Relaxed surfaces of Pt3Zn2Hg2 (C2/m)

Miller indices refer to the conventional cell with roughly a = 9.0 Å, b = 5.8 Å, c = 9.0 Å, beta = 97.5°. A slab's termination, or an adsorbate's site, needn't be the most stable one. Unless it was free, the lattice is the bulk crystal's, which may come from another functional.

A (001) slab with H added as an adsorbate (1 H, 4 Hg, 6 Pt and 4 Zn atoms), relaxed in RPBE with the first 7 atoms held:
15
Lattice="5.5117 0 0 2.2097 5.0494 0 0 0 21.2604" pbc="T T F"
Hg 2.75 0.001 5.633
Hg 1.104 2.519 5.633
Pt 3.842 2.512 6.335
Pt 5.578 3.648 8.247
Zn 4.549 1.058 8.328
Pt 1.765 1.154 8.259
Zn 2.793 3.743 8.328
Pt 3.959 2.589 10.447
Pt 0.111 0.073 10.472
Zn 2.889 0.072 10.479
Zn 1.224 2.618 10.479
Pt 2.543 1.663 12.697
Hg 5.285 1.659 13.041
Hg 3.639 4.177 13.041
H 2.352 1.538 14.275

A (001) slab with H added as an adsorbate (1 H, 4 Hg, 6 Pt and 4 Zn atoms), relaxed in RPBE with the first 7 atoms held:
15
Lattice="5.5117 0 0 2.2097 5.0494 0 0 0 21.2604" pbc="T T F"
Hg 2.75 0.001 5.633
Hg 1.104 2.519 5.633
Pt 3.842 2.512 6.335
Pt 5.578 3.648 8.247
Zn 4.549 1.058 8.328
Pt 1.765 1.154 8.259
Zn 2.793 3.743 8.328
Zn 6.09 2.182 10.44
Zn 4.44 4.705 10.44
Pt 3.337 2.182 10.482
Pt 7.132 4.664 10.504
H 4.295 2.809 11.611
Pt 0.952 0.622 12.503
Hg 3.651 0.563 13.274
Hg 1.979 3.119 13.274

A (001) slab (4 Hg, 6 Pt and 4 Zn atoms), relaxed in RPBE with the first 7 atoms held:
14
Lattice="5.5117 0 0 2.2097 5.0494 0 0 0 21.2604" pbc="T T F"
Hg 2.75 0.001 5.633
Hg 1.104 2.519 5.633
Pt 3.842 2.512 6.335
Pt 5.578 3.648 8.247
Zn 4.549 1.058 8.328
Pt 1.765 1.154 8.259
Zn 2.793 3.743 8.328
Zn 6.066 2.282 10.428
Zn 4.522 4.643 10.428
Pt 3.337 2.182 10.502
Pt 7.248 4.74 10.505
Pt 1.251 0.818 12.42
Hg 3.984 0.807 13.114
Hg 2.337 3.326 13.114

A (001) slab with S added as an adsorbate (4 Hg, 6 Pt, 1 S and 4 Zn atoms), relaxed in RPBE with the first 7 atoms held:
15
Lattice="5.5117 0 0 2.2097 5.0494 0 0 0 21.2604" pbc="T T F"
Hg 2.75 0.001 5.633
Hg 1.104 2.519 5.633
Pt 3.842 2.512 6.335
Pt 5.578 3.648 8.247
Zn 4.549 1.058 8.328
Pt 1.765 1.154 8.259
Zn 2.793 3.743 8.328
Zn 6.098 2.327 10.424
Zn 4.577 4.655 10.422
Pt 7.312 4.78 10.506
Pt 3.347 2.192 10.564
Pt 1.324 0.863 12.401
Hg 4.234 0.88 13.104
Hg 2.53 3.527 13.132
S 2.309 1.503 14.549

A (001) slab with S added as an adsorbate (4 Hg, 6 Pt, 1 S and 4 Zn atoms), relaxed in RPBE with the first 7 atoms held:
15
Lattice="5.5117 0 0 2.2097 5.0494 0 0 0 21.2604" pbc="T T F"
Hg 2.75 0.001 5.633
Hg 1.104 2.519 5.633
Pt 3.842 2.512 6.335
Pt 5.578 3.648 8.247
Zn 4.549 1.058 8.328
Pt 1.765 1.154 8.259
Zn 2.793 3.743 8.328
Zn 4.556 4.695 10.436
Pt 3.386 2.213 10.487
Zn 6.147 2.35 10.496
Pt 7.312 4.817 10.481
Pt 1.36 0.872 12.478
Hg 3.239 2.789 13.241
Hg 6.563 4.959 13.167
S 4.413 4.694 14.43
